Relaxed crystal structures

MgGa4GeP6 (C222), relaxed in r2SCAN:
{"group": "C222", "cell": {"a": 16.361, "b": 5.522, "c": 5.533}, "sites": [["Mg", "2a", 0, 0, 0], ["Ge", "2c", 0.5, 0, 0.5], ["Ga", "4e", 0.3342, 0, 0], ["Ga", "4f", 0.1694, 0, 0.5], ["P", "8l", 0.0856, 0.2588, 0.2617], ["P", "4k", 0.25, 0.25, 0.7596]]}

MgGa6GeP8 (I-42m), relaxed in r2SCAN:
{"group": "I-42m", "cell": {"a": 5.508, "c": 21.809}, "sites": [["Mg", "2a", 0, 0, 0], ["Ge", "2b", 0, 0, 0.5], ["Ga", "8h", 0, 0.5, 0.1261], ["Ga", "4e", 0, 0, 0.2528], ["P", "8i", 0.2603, 0.2603, 0.0645], ["P", "8i", 0.2563, 0.2563, 0.3119]]}

MgGa2GeP4 (I-4), relaxed in r2SCAN:
{"group": "I-4", "cell": {"a": 5.52, "c": 11.096}, "sites": [["Ga", "2a", 0, 0, 0], ["Ge", "2b", 0, 0, 0.5], ["Ga", "2c", 0, 0.5, 0.25], ["Mg", "2d", 0, 0.5, 0.75], ["P", "8g", 0.2436, 0.2632, 0.1214]]}
